Relaxed surfaces of TlCoTaW (I4/mmm)

Miller indices refer to the conventional cell with roughly a = 3.2 Å, c = 28.4 Å. A slab's termination, or an adsorbate's site, needn't be the most stable one. Unless it was free, the lattice is the bulk crystal's, which may come from another functional.

A (001) slab (8 Co, 8 Ta, 8 Tl and 8 W atoms), relaxed in RPBE with the first 16 atoms held:
32
Lattice="6.4054 0 0 0 6.4054 0 0 0 26.2818" pbc="T T F"
Tl 0.631 0.004 5.942
Tl 3.834 0.004 5.942
Tl 2.543 3.207 5.942
Tl 5.746 3.207 5.942
Co 1.586 1.613 8.207
Co 4.789 1.613 8.207
Co 1.588 4.815 8.207
Co 4.791 4.815 8.207
Ta 3.189 0.011 9.399
Ta 6.392 0.011 9.399
Ta 3.188 3.214 9.399
Ta 6.391 3.214 9.399
W 1.587 1.613 11.135
W 4.79 1.613 11.135
W 1.587 4.815 11.135
W 4.79 4.815 11.135
W 3.189 0.012 12.662
W 6.391 0.011 12.662
W 3.189 3.214 12.662
W 6.391 3.214 12.662
Ta 1.587 1.613 14.366
Ta 4.79 1.612 14.41
Ta 1.587 4.816 14.41
Ta 4.79 4.815 14.366
Co 3.188 0.01 15.622
Co 6.391 0.012 15.624
Co 3.189 3.213 15.621
Co 6.391 3.215 15.623
Tl 1.589 1.613 17.402
Tl 4.788 4.816 17.403
Tl 4.791 1.613 18.462
Tl 1.586 4.816 18.459
